Relaxed crystal structures

Ru4Cu (P-3m1), relaxed in r2SCAN:
{"group": "P-3m1", "cell": {"a": 2.69, "c": 21.137}, "sites": [["Cu", "2d", "1/3", "2/3", 0.0471], ["Ru", "2d", "1/3", "2/3", 0.8514], ["Ru", "2d", "1/3", "2/3", 0.2468], ["Ru", "2d", "1/3", "2/3", 0.652], ["Ru", "2d", "1/3", "2/3", 0.4497]]}

Ru32Cu8C (P-3m1), no spin, relaxed in r2SCAN:
{"group": "P-3m1", "cell": {"a": 5.392, "c": 21.27}, "sites": [["C", "1a", 0, 0, 0], ["Cu", "6i", 0.1741, 0.8259, 0.0493], ["Cu", "2d", "1/3", "2/3", 0.9498], ["Ru", "6i", 0.167, 0.833, 0.8485], ["Ru", "2d", "1/3", "2/3", 0.1507], ["Ru", "6i", 0.1664, 0.8336, 0.2487], ["Ru", "2d", "1/3", "2/3", 0.7517], ["Ru", "6i", 0.1668, 0.8332, 0.651], ["Ru", "2d", "1/3", "2/3", 0.349], ["Ru", "6i", 0.1667, 0.8333, 0.45], ["Ru", "2d", "1/3", "2/3", 0.5497]]}

VRu8Si7 (Pm-3m), relaxed in r2SCAN:
{"group": "Pm-3m", "cell": {"a": 5.844}, "sites": [["V", "1a", 0, 0, 0], ["Si", "1b", 0.5, 0.5, 0.5], ["Si", "3c", 0, 0.5, 0.5], ["Si", "3d", 0.5, 0, 0], ["Ru", "8g", 0.2529, 0.2529, 0.2529]]}

Ru15Zn2Al (C2/m), relaxed in r2SCAN:
{"group": "C2/m", "cell": {"a": 4.702, "b": 8.143, "c": 25.566, "beta": 90}, "sites": [["Al", "4i", 0.3329, 0, 0.048], ["Zn", "8j", 0.3322, 0.3337, 0.0427], ["Ru", "4i", 0.6689, 0, 0.1275], ["Ru", "8j", 0.665, 0.332, 0.1275], ["Ru", "4i", 0.3329, 0, 0.2087], ["Ru", "8j", 0.3332, 0.3332, 0.2093], ["Ru", "4i", 0.6663, 0, 0.2915], ["Ru", "8j", 0.6664, 0.3334, 0.2916], ["Ru", "4i", 0.3331, 0, 0.3755], ["Ru", "8j", 0.3332, 0.3333, 0.3754], ["Ru", "4i", 0.6662, 0, 0.4585], ["Ru", "8j", 0.6665, 0.3334, 0.4586]]}

Ru8CuAl (P2/m), relaxed in r2SCAN:
{"group": "P2/m", "cell": {"a": 4.672, "b": 2.709, "c": 21.221, "beta": 90.32}, "sites": [["Al", "2m", 0.3129, 0, 0.0523], ["Cu", "2n", 0.819, 0.5, 0.0466], ["Ru", "2m", 0.6611, 0, 0.1503], ["Ru", "2n", 0.155, 0.5, 0.1506], ["Ru", "2m", 0.3282, 0, 0.2487], ["Ru", "2n", 0.8254, 0.5, 0.2491], ["Ru", "2m", 0.6627, 0, 0.3486], ["Ru", "2n", 0.1633, 0.5, 0.3486], ["Ru", "2m", 0.3323, 0, 0.4499], ["Ru", "2n", 0.8315, 0.5, 0.45]]}

MgRu8Zn (P2/m), relaxed in r2SCAN:
{"group": "P2/m", "cell": {"a": 4.705, "b": 2.726, "c": 21.715, "beta": 90.68}, "sites": [["Mg", "2m", 0.3025, 0, 0.0541], ["Zn", "2n", 0.8093, 0.5, 0.0609], ["Ru", "2m", 0.6486, 0, 0.1597], ["Ru", "2n", 0.1456, 0.5, 0.1601], ["Ru", "2m", 0.319, 0, 0.2551], ["Ru", "2n", 0.8189, 0.5, 0.2556], ["Ru", "2m", 0.6578, 0, 0.3526], ["Ru", "2n", 0.1586, 0.5, 0.3527], ["Ru", "2m", 0.3307, 0, 0.4512], ["Ru", "2n", 0.8307, 0.5, 0.4512]]}

LiRu16Zn2Al (C2/m), relaxed in r2SCAN:
{"group": "C2/m", "cell": {"a": 9.384, "b": 5.42, "c": 21.338, "beta": 90.12}, "sites": [["Al", "4i", 0.163, 0, 0.0561], ["Li", "4i", 0.6649, 0, 0.0508], ["Zn", "8j", 0.416, 0.2513, 0.0513], ["Ru", "4i", 0.3331, 0, 0.152], ["Ru", "4i", 0.8321, 0, 0.1536], ["Ru", "8j", 0.0812, 0.2512, 0.1534], ["Ru", "4i", 0.1656, 0, 0.2504], ["Ru", "4i", 0.6661, 0, 0.2507], ["Ru", "8j", 0.4152, 0.2507, 0.2508], ["Ru", "4i", 0.3326, 0, 0.3496], ["Ru", "4i", 0.8328, 0, 0.35], ["Ru", "8j", 0.0829, 0.2498, 0.3498], ["Ru", "4i", 0.1665, 0, 0.4502], ["Ru", "4i", 0.6666, 0, 0.4503], ["Ru", "8j", 0.4164, 0.2502, 0.4503]]}

MgRu16Zn2Si (C2/m), relaxed in r2SCAN:
{"group": "C2/m", "cell": {"a": 9.43, "b": 5.426, "c": 21.72, "beta": 87.27}, "sites": [["Si", "4i", 0.2161, 0, 0.0753], ["Mg", "4i", 0.7113, 0, 0.046], ["Zn", "8j", 0.4634, 0.252, 0.0582], ["Ru", "4i", 0.3741, 0, 0.1599], ["Ru", "4i", 0.8705, 0, 0.1581], ["Ru", "8j", 0.1199, 0.2527, 0.1585], ["Ru", "4i", 0.1931, 0, 0.2552], ["Ru", "4i", 0.6947, 0, 0.2549], ["Ru", "8j", 0.4433, 0.2529, 0.2556], ["Ru", "4i", 0.3499, 0, 0.3523], ["Ru", "4i", 0.8493, 0, 0.3532], ["Ru", "8j", 0.0996, 0.2506, 0.3525], ["Ru", "4i", 0.172, 0, 0.451], ["Ru", "4i", 0.6722, 0, 0.4512], ["Ru", "8j", 0.4219, 0.25, 0.451]]}

MgRu16Zn2Al (C2/m), no spin, relaxed in r2SCAN:
{"group": "C2/m", "cell": {"a": 9.417, "b": 5.447, "c": 21.477, "beta": 90.1}, "sites": [["Al", "4i", 0.162, 0, 0.0606], ["Mg", "4i", 0.6641, 0, 0.0524], ["Zn", "8j", 0.4158, 0.2551, 0.0544], ["Ru", "4i", 0.3341, 0, 0.1552], ["Ru", "4i", 0.8338, 0, 0.1565], ["Ru", "8j", 0.0808, 0.2499, 0.1563], ["Ru", "4i", 0.1661, 0, 0.2527], ["Ru", "4i", 0.6663, 0, 0.2526], ["Ru", "8j", 0.4154, 0.2503, 0.2532], ["Ru", "4i", 0.3328, 0, 0.3509], ["Ru", "4i", 0.8329, 0, 0.3512], ["Ru", "8j", 0.0831, 0.2499, 0.3511], ["Ru", "4i", 0.1665, 0, 0.4506], ["Ru", "4i", 0.6666, 0, 0.4506], ["Ru", "8j", 0.4164, 0.2501, 0.4506]]}

MgRu30Zn4Si (P-1), relaxed in r2SCAN:
{"group": "P-1", "cell": {"a": 5.399, "b": 7.157, "c": 25.739, "alpha": 89.54, "beta": 90.03, "gamma": 100.74}, "sites": [["Ru", "2i", 0.7753, 0.0997, 0.0449], ["Mg", "2i", 0.2802, 0.1158, 0.0421], ["Zn", "2i", 0.0975, 0.445, 0.0444], ["Zn", "2i", 0.6222, 0.4496, 0.0435], ["Zn", "2i", 0.4355, 0.7712, 0.0433], ["Zn", "2i", 0.9526, 0.7762, 0.043], ["Ru", "2i", 0.229, 0.8976, 0.1288], ["Si", "2i", 0.7215, 0.8987, 0.1296], ["Ru", "2i", 0.888, 0.571, 0.129], ["Ru", "2i", 0.3847, 0.552, 0.1279], ["Ru", "2i", 0.5599, 0.2329, 0.1292], ["Ru", "2i", 0.0577, 0.2361, 0.1294], ["Ru", "2i", 0.7794, 0.1179, 0.2107], ["Ru", "2i", 0.2795, 0.1188, 0.209], ["Ru", "2i", 0.1124, 0.4539, 0.2103], ["Ru", "2i", 0.6118, 0.4539, 0.2099], ["Ru", "2i", 0.4458, 0.7848, 0.2108], ["Ru", "2i", 0.9461, 0.7877, 0.2112], ["Ru", "2i", 0.224, 0.8957, 0.2936], ["Ru", "2i", 0.7229, 0.895, 0.2922], ["Ru", "2i", 0.8893, 0.561, 0.293], ["Ru", "2i", 0.3896, 0.56, 0.2927], ["Ru", "2i", 0.5543, 0.2287, 0.2925], ["Ru", "2i", 0.0585, 0.2281, 0.2927], ["Ru", "2i", 0.7786, 0.1148, 0.3759], ["Ru", "2i", 0.2785, 0.1148, 0.3756], ["Ru", "2i", 0.1123, 0.4477, 0.376], ["Ru", "2i", 0.6112, 0.4482, 0.3757], ["Ru", "2i", 0.4457, 0.7806, 0.3761], ["Ru", "2i", 0.9441, 0.781, 0.3761], ["Ru", "2i", 0.2223, 0.8901, 0.4588], ["Ru", "2i", 0.7225, 0.8902, 0.458], ["Ru", "2i", 0.8888, 0.5569, 0.459], ["Ru", "2i", 0.3894, 0.5566, 0.459], ["Ru", "2i", 0.5552, 0.2233, 0.4587], ["Ru", "2i", 0.0561, 0.2233, 0.4587]]}

MgRu30Zn4Si (C2/m), relaxed in r2SCAN:
{"group": "C2/m", "cell": {"a": 4.675, "b": 8.099, "c": 51.721, "beta": 89.91}, "sites": [["Ru", "4i", 0.325, 0, 0.0219], ["Zn", "8j", 0.3274, 0.3345, 0.0205], ["Mg", "4i", 0.649, 0, 0.065], ["Zn", "8j", 0.6506, 0.3327, 0.0636], ["Si", "4i", 0.3372, 0, 0.1131], ["Ru", "8j", 0.3414, 0.3303, 0.1068], ["Ru", "4i", 0.6801, 0, 0.1494], ["Ru", "8j", 0.6687, 0.3296, 0.1497], ["Ru", "4i", 0.3387, 0, 0.1898], ["Ru", "8j", 0.3385, 0.3334, 0.1909], ["Ru", "4i", 0.671, 0, 0.2318], ["Ru", "8j", 0.6715, 0.3335, 0.2318], ["Ru", "4i", 0.3371, 0, 0.2729], ["Ru", "8j", 0.3372, 0.3333, 0.2732], ["Ru", "4i", 0.6699, 0, 0.3144], ["Ru", "8j", 0.6697, 0.3333, 0.3144], ["Ru", "4i", 0.3357, 0, 0.3556], ["Ru", "8j", 0.3358, 0.3333, 0.3556], ["Ru", "4i", 0.6685, 0, 0.3968], ["Ru", "8j", 0.6685, 0.3333, 0.3968], ["Ru", "4i", 0.3345, 0, 0.4382], ["Ru", "8j", 0.3345, 0.3333, 0.4381], ["Ru", "4i", 0.6671, 0, 0.4794], ["Ru", "8j", 0.667, 0.3333, 0.4794]]}
